Relaxed surfaces of InSe (Fm-3m)

Miller indices refer to the conventional cell with roughly a = 5.8 Å. A slab's termination, or an adsorbate's site, needn't be the most stable one. Unless it was free, the lattice is the bulk crystal's, which may come from another functional.

A (111) slab (6 In and 6 Se atoms), relaxed in RPBE with the first 6 atoms held:
12
Lattice="4.2434 0 0 0 7.3497 0 0 0 24.7341" pbc="T T F"
In 0 2.45 10.635
In 2.122 6.125 10.635
Se 0 0 12.367
Se 2.122 3.675 12.367
In 2.122 1.225 14.099
In 0 4.9 14.099
In 0 7.263 7.228
Se 2.122 1.132 9.099
Se 0 4.968 9.199
Se 0 2.382 15.535
Se 2.122 6.218 15.635
In 0 0.086 17.506

A (111) slab with N added as an adsorbate (12 In, 1 N and 12 Se atoms), relaxed in RPBE with the first 18 atoms held:
25
Lattice="4.2434 7.3497 0 -4.2434 7.3497 0 0 0 24.7341" pbc="T T F"
In 0 7.263 5.978
In 0 14.613 5.978
Se -2.122 8.482 7.849
Se 2.122 8.482 7.849
Se 0 4.968 7.949
Se 0 12.317 7.949
In 0 2.45 9.385
In -2.122 6.125 9.385
In 2.122 6.125 9.385
In 0 9.8 9.385
Se 0 0 11.117
Se -2.122 3.675 11.117
Se 2.122 3.675 11.117
Se 0 7.35 11.117
In 0 4.9 12.849
In -2.122 8.575 12.849
In 2.122 8.575 12.849
In 0 12.25 12.849
Se -0.006 2.392 14.245
Se 0.006 9.742 14.245
Se -2.122 6.209 14.271
Se 2.122 6.177 14.286
N -2.122 6.702 16.026
In 0.091 0.255 16.623
In -0.091 7.605 16.623

A (111) slab with N added as an adsorbate (12 In, 1 N and 12 Se atoms), relaxed in RPBE with the first 18 atoms held:
25
Lattice="4.2434 7.3497 0 -4.2434 7.3497 0 0 0 24.7341" pbc="T T F"
In 0 7.263 5.978
In 0 14.613 5.978
Se -2.122 8.482 7.849
Se 2.122 8.482 7.849
Se 0 4.968 7.949
Se 0 12.317 7.949
In 0 2.45 9.385
In -2.122 6.125 9.385
In 2.122 6.125 9.385
In 0 9.8 9.385
Se 0 0 11.117
Se -2.122 3.675 11.117
Se 2.122 3.675 11.117
Se 0 7.35 11.117
In 0 4.9 12.849
In -2.122 8.575 12.849
In 2.122 8.575 12.849
In 0 12.25 12.849
Se -0.014 9.797 14.203
Se -0.042 2.34 14.324
Se -2.248 6.159 14.315
Se 2.528 6.362 14.499
N 0.983 5.471 14.691
In -0.202 4.8 16.48
In -3.776 7.637 16.46

A (111) slab with N added as an adsorbate (12 In, 1 N and 12 Se atoms), relaxed in RPBE with the first 18 atoms held:
25
Lattice="4.2434 7.3497 0 -4.2434 7.3497 0 0 0 24.7341" pbc="T T F"
In 0 7.263 5.978
In 0 14.613 5.978
Se -2.122 8.482 7.849
Se 2.122 8.482 7.849
Se 0 4.968 7.949
Se 0 12.317 7.949
In 0 2.45 9.385
In -2.122 6.125 9.385
In 2.122 6.125 9.385
In 0 9.8 9.385
Se 0 0 11.117
Se -2.122 3.675 11.117
Se 2.122 3.675 11.117
Se 0 7.35 11.117
In 0 4.9 12.849
In -2.122 8.575 12.849
In 2.122 8.575 12.849
In 0 12.25 12.849
Se -0.041 2.47 14.176
Se 0.041 9.82 14.176
Se 2.122 6.191 14.281
Se -2.122 5.488 14.529
N -2.122 7.339 14.74
In -4.01 7.732 16.219
In -0.234 7.732 16.219

A (111) slab (12 In and 12 Se atoms), relaxed in RPBE with the first 18 atoms held:
24
Lattice="4.2434 7.3497 0 -4.2434 7.3497 0 0 0 24.7341" pbc="T T F"
In 0 7.263 5.978
In 0 14.613 5.978
Se -2.122 8.482 7.849
Se 2.122 8.482 7.849
Se 0 4.968 7.949
Se 0 12.317 7.949
In 0 2.45 9.385
In -2.122 6.125 9.385
In 2.122 6.125 9.385
In 0 9.8 9.385
Se 0 0 11.117
Se -2.122 3.675 11.117
Se 2.122 3.675 11.117
Se 0 7.35 11.117
In 0 4.9 12.849
In -2.122 8.575 12.849
In 2.122 8.575 12.849
In 0 12.25 12.849
Se 0.001 2.385 14.29
Se -0.001 9.735 14.29
Se -2.122 6.221 14.377
Se 2.122 6.22 14.376
In 0.001 0.101 16.265
In -0.001 7.451 16.265

A (111) slab with H added as an adsorbate (1 H, 12 In and 12 Se atoms), relaxed in RPBE with the first 18 atoms held:
25
Lattice="4.2434 7.3497 0 -4.2434 7.3497 0 0 0 24.7341" pbc="T T F"
In 0 7.263 5.978
In 0 14.613 5.978
Se -2.122 8.482 7.849
Se 2.122 8.482 7.849
Se 0 4.968 7.949
Se 0 12.317 7.949
In 0 2.45 9.385
In -2.122 6.125 9.385
In 2.122 6.125 9.385
In 0 9.8 9.385
Se 0 0 11.117
Se -2.122 3.675 11.117
Se 2.122 3.675 11.117
Se 0 7.35 11.117
In 0 4.9 12.849
In -2.122 8.575 12.849
In 2.122 8.575 12.849
In 0 12.25 12.849
Se 0 9.734 14.306
Se 0 2.343 14.398
Se -2.194 6.277 14.552
Se 2.194 6.277 14.552
In 0 0.093 15.839
In 0 7.526 16.374
H 0 0.116 17.578

A (111) slab with OH added as an adsorbate (1 H, 12 In, 1 O and 12 Se atoms), relaxed in RPBE with the first 18 atoms held:
26
Lattice="4.2434 7.3497 0 -4.2434 7.3497 0 0 0 24.7341" pbc="T T F"
In 0 7.263 5.978
In 0 14.613 5.978
Se -2.122 8.482 7.849
Se 2.122 8.482 7.849
Se 0 4.968 7.949
Se 0 12.317 7.949
In 0 2.45 9.385
In -2.122 6.125 9.385
In 2.122 6.125 9.385
In 0 9.8 9.385
Se 0 0 11.117
Se -2.122 3.675 11.117
Se 2.122 3.675 11.117
Se 0 7.35 11.117
In 0 4.9 12.849
In -2.122 8.575 12.849
In 2.122 8.575 12.849
In 0 12.25 12.849
Se -0.009 2.421 14.22
Se 2.122 6.12 14.185
Se -2.122 6.157 14.239
Se 0.009 9.77 14.22
In 0.105 0.581 16.736
In -0.105 7.931 16.736
H -2.122 9.791 16.767
O -2.122 8.911 17.185

A (111) slab with OH added as an adsorbate (1 H, 12 In, 1 O and 12 Se atoms), relaxed in RPBE with the first 18 atoms held:
26
Lattice="4.2434 7.3497 0 -4.2434 7.3497 0 0 0 24.7341" pbc="T T F"
In 0 7.263 5.978
In 0 14.613 5.978
Se -2.122 8.482 7.849
Se 2.122 8.482 7.849
Se 0 4.968 7.949
Se 0 12.317 7.949
In 0 2.45 9.385
In -2.122 6.125 9.385
In 2.122 6.125 9.385
In 0 9.8 9.385
Se 0 0 11.117
Se -2.122 3.675 11.117
Se 2.122 3.675 11.117
Se 0 7.35 11.117
In 0 4.9 12.849
In -2.122 8.575 12.849
In 2.122 8.575 12.849
In 0 12.25 12.849
Se 0.026 2.409 14.306
Se 0.029 9.744 14.409
Se -2.105 6.204 14.479
Se 2.032 6.187 14.532
In -0.022 7.408 15.67
In -3.564 7.734 16.781
O -1.107 7.684 17.484
H -0.788 8.458 17.982
